Relaxed structures: R3c BiAlO3(11-20) on P-4m2 CdZnTe2(100) [zincblende (110)]

2 cells of BiAlO3(11-20) on 3 of CdZnTe2(100), with [2-201] along [011]; the film is strained by +2.4% and +1.2% in the plane and −0.7% along its normal. The learned potential PET-MAD placed the film on the substrate, for up to three pairs of terminations. DFT then relaxed up to 6 Å on each side of the interface, with the rest of the substrate held and the rest of the film rigid, and the same atoms of each slab alone.

The strained slab of R3c BiAlO3(11-20) alone (28 Al, 28 Bi and 84 O atoms), relaxed in r2SCAN+rVV10:
140
Lattice="4.4305 6.3806 0 -8.861 6.3806 0 0 0 32" pbc="T T F"
O 0.344 4.986 6.794
O -4.087 8.176 6.794
O -1.706 6.61 6.852
O -6.136 9.8 6.852
O -0.62 2.37 7.109
O -5.05 5.561 7.11
Bi -1.577 4.229 7.497
Bi -6.008 7.419 7.497
Bi 0.169 6.976 7.732
Bi -4.262 10.166 7.732
Al 1.689 4.428 7.785
Al -2.742 7.618 7.786
O 2.454 6.056 8.024
O -1.976 9.247 8.024
Al -1.077 1.182 8.278
Al -5.508 4.372 8.278
O -0.417 5.394 9.13
O -4.847 8.584 9.131
O 0.3 0.753 9.264
O -4.13 3.944 9.263
O -2.034 2.189 9.408
O -6.464 5.38 9.408
O 1.862 3.791 9.46
O -2.569 6.982 9.46
O -0.179 7.817 10.362
O -4.609 11.007 10.362
Al -3.31 2.851 10.547
Al -7.741 6.041 10.547
Al -1.194 6.084 10.637
Al -5.624 9.274 10.637
Bi 0.121 2.538 10.692
Bi -4.31 5.728 10.692
Bi 2.328 5.742 10.72
Bi -2.102 8.932 10.72
O -2.348 4.64 10.965
O -6.779 7.83 10.965
O -0.295 0.589 11.815
O -4.726 3.78 11.815
O 0.096 5.524 11.897
O -4.334 8.714 11.897
O 2.303 3.937 12.025
O -2.128 7.127 12.024
O -2.49 2.211 12.125
O -6.92 5.401 12.125
O -0.163 3.034 13.119
O -4.593 6.225 13.119
Al -1.182 1.29 13.304
Bi -2.163 4.138 13.308
Al -5.613 4.48 13.304
Al 1.036 4.478 13.297
Bi -6.593 7.329 13.308
Bi 0.055 7.329 13.303
Al -3.395 7.668 13.297
Bi -4.375 10.519 13.303
O 2.056 6.223 13.487
O -2.374 9.413 13.487
O -0.244 5.397 14.489
O -4.674 8.588 14.489
O 0.071 0.711 14.57
O -4.359 3.901 14.57
O -2.133 2.307 14.692
O -6.564 5.497 14.692
O 1.971 3.81 14.772
O -2.459 7 14.772
O -0.163 7.82 15.774
O -4.593 11.01 15.774
Bi 0.055 2.544 15.959
Al -3.395 2.883 15.953
Bi -4.375 5.734 15.959
Bi 2.268 5.734 15.964
Al -7.825 6.073 15.953
Al -1.182 6.075 15.96
Bi -2.163 8.924 15.964
Al -5.613 9.265 15.96
O -2.374 4.628 16.143
O -6.805 7.818 16.143
O -0.244 0.612 17.145
O -4.674 3.802 17.145
O 0.071 5.497 17.225
O -4.359 8.687 17.225
O 2.297 3.902 17.348
O -2.133 7.092 17.348
O -2.459 2.215 17.427
O -6.89 5.405 17.427
O -0.163 3.034 18.43
O -4.593 6.225 18.43
Al -1.182 1.29 18.616
Bi -2.163 4.138 18.62
Al -5.613 4.48 18.616
Al 1.036 4.478 18.609
Bi -6.593 7.329 18.62
Bi 0.055 7.329 18.615
Al -3.395 7.668 18.609
Bi -4.375 10.519 18.615
O 2.056 6.223 18.799
O -2.374 9.413 18.799
O -0.244 5.397 19.8
O -4.674 8.588 19.8
O 0.09 0.703 19.884
O -4.34 3.893 19.884
O -2.146 2.287 19.983
O -6.577 5.477 19.983
O 1.957 3.835 20.132
O -2.473 7.026 20.132
O -0.142 7.755 20.996
O -4.572 10.945 20.996
Bi -0.007 2.44 21.238
Bi -4.438 5.631 21.238
Bi 2.251 5.732 21.243
Bi -2.18 8.923 21.243
Al -3.423 2.787 21.271
Al -7.854 5.977 21.271
Al -1.114 6.122 21.364
Al -5.544 9.313 21.364
O -2.338 4.703 21.597
O -6.768 7.893 21.597
O -0.258 0.475 22.388
O -4.689 3.665 22.388
O -2.302 2.275 22.584
O -6.733 5.466 22.584
O 0.237 5.487 22.582
O -4.193 8.677 22.582
O 2.449 4.024 22.776
O -1.982 7.215 22.776
Al 1.006 4.256 23.728
Al -3.424 7.447 23.728
O 0.109 2.721 23.834
Bi -1.976 3.972 23.826
O -4.321 5.912 23.834
Bi -6.407 7.162 23.826
Al -0.479 1.02 24.083
Al -4.91 4.21 24.083
Bi 0.49 7.123 24.607
Bi -3.94 10.313 24.607
O -3.657 3.344 24.911
O -8.087 6.535 24.911
O 2.489 7.182 24.976
O -1.942 10.372 24.976
O 0.63 5.123 25.193
O -3.801 8.313 25.193
